Relaxed point defects in Ca3B2O6 (R-3c)

Each is one defect in a periodic cell, named by the atoms that it adds and removes. Nearby atoms may have rearranged, and its site needn't be the most stable one. Unless it was free, the lattice is the bulk crystal's, which may come from another functional.

One interstitial H atom (B4Ca6HO12, net moment 1 μB), relaxed in r2SCAN with the lattice free:
23
Lattice="-4.2457 2.5687 3.9417 -4.3756 -2.5253 -4.1119 0.1025 -4.9606 3.9421" pbc="T T T"
B -4.343 -2.44 -2.722
H -3.418 -4.032 -1.103
O -2.963 -2.537 0.427
B -4.339 -2.437 0.514
O -5.111 -3.576 0.634
Ca -7.161 -2.27 0.631
O -4.948 -1.197 0.551
Ca -2.706 -0.218 0.952
Ca -2.974 -4.874 1.104
O -7.217 0.228 1.101
O -5.011 -6.254 1.184
O -0.571 -1.157 1.475
O -7.956 -3.789 2.192
O -3.508 1.323 2.592
O -1.3 -5.149 2.675
Ca -5.537 -0.062 2.735
Ca -5.815 -4.67 2.838
Ca -1.323 -2.649 3.112
O -3.383 -1.332 3.171
O -3.538 -3.714 3.253
B -4.143 -2.473 3.332
O -5.506 -2.375 3.486
B -4.178 -2.493 6.456
